Relaxed point defects in Yb4TiZr3O12 (P-1)

Each is one defect in a periodic cell, named by the atoms that it adds and removes. Nearby atoms may have rearranged, and its site needn't be the most stable one. Unless it was free, the lattice is the bulk crystal's, which may come from another functional.

One Ti vacancy (O48Ti3Yb16Zr12, net moment 4 μB), relaxed in r2SCAN:
79
Lattice="-10.9788 -0.0023 -0.0346 -5.466 -5.6849 7.8721 -5.4636 5.7959 7.9534" pbc="T T T"
Zr -2.785 -0.007 -0.001
Yb -11.038 0.629 1.53
Yb -5.594 0.402 1.828
O -3.435 -0.296 1.993
O -8.899 -0.235 1.955
O -6.607 -1.126 3.249
O -12.038 -1.096 3.354
O -12.673 1.789 3.406
O -7.148 1.755 3.393
Zr -10.993 -2.808 3.925
Zr -5.498 -2.799 3.89
Zr -8.222 0.027 3.939
Zr -2.732 0.028 3.956
Zr -10.946 2.852 3.988
Zr -5.45 2.861 3.953
O -9.295 -1.702 4.486
O -3.771 -1.736 4.472
O -4.406 1.149 4.525
O -9.837 1.179 4.629
O -6.228 -2.518 5.699
O -11.627 -2.595 5.935
O -13.009 0.35 5.885
O -7.544 0.288 5.923
Yb -13.825 2.571 5.995
Yb -8.292 2.585 6.042
O -6.06 3.14 5.981
O -11.613 3.154 6.029
Yb -13.944 -3.189 6.057
Yb -8.264 -3.145 6.063
Yb -10.85 -0.349 6.051
Yb -5.406 -0.576 6.349
O -15.351 -4.717 7.376
O -9.976 -4.548 7.425
O -14.612 -1.618 7.433
O -9.318 -1.68 7.461
O -15.378 1.23 7.509
O -9.938 1.253 7.478
O -14.767 3.972 7.52
O -9.358 4.023 7.473
Ti -10.955 -2.816 7.875
Zr -13.658 0.06 7.879
Zr -8.215 0.092 7.914
Ti -10.954 2.925 7.916
Ti -5.464 2.926 7.933
Zr -13.693 5.757 7.917
O -12.592 -3.952 8.289
O -7.298 -4.013 8.318
O -11.933 -1.084 8.326
O -7.14 1.877 8.311
O -6.53 4.619 8.322
O -6.558 -0.914 8.374
O -12.549 1.826 8.359
O -11.969 4.596 8.353
Yb -13.645 -2.487 9.688
Yb -7.966 -2.443 9.693
O -10.282 -3.037 9.816
Yb -16.507 0.448 9.791
Yb -11.046 0.457 9.815
O -10.295 2.695 9.803
Yb -13.615 3.264 9.79
Yb -8.082 3.278 9.837
O -14.315 -0.198 9.88
O -8.868 -0.184 9.901
O -15.847 2.709 9.851
O -15.682 -3.114 10.052
O -17.486 -1.055 11.336
O -18.095 1.794 11.285
O -12.597 1.772 11.255
O -12.002 -1.065 11.358
Zr -13.687 0.082 11.852
Zr -8.197 0.083 11.869
O -15.372 1.229 12.346
O -14.776 -1.608 12.448
O -9.278 -1.63 12.419
O -9.887 1.219 12.367
O -18.505 0.348 13.802
O -13.058 0.363 13.823
Yb -16.328 -0.293 13.888
Yb -10.866 -0.284 13.913
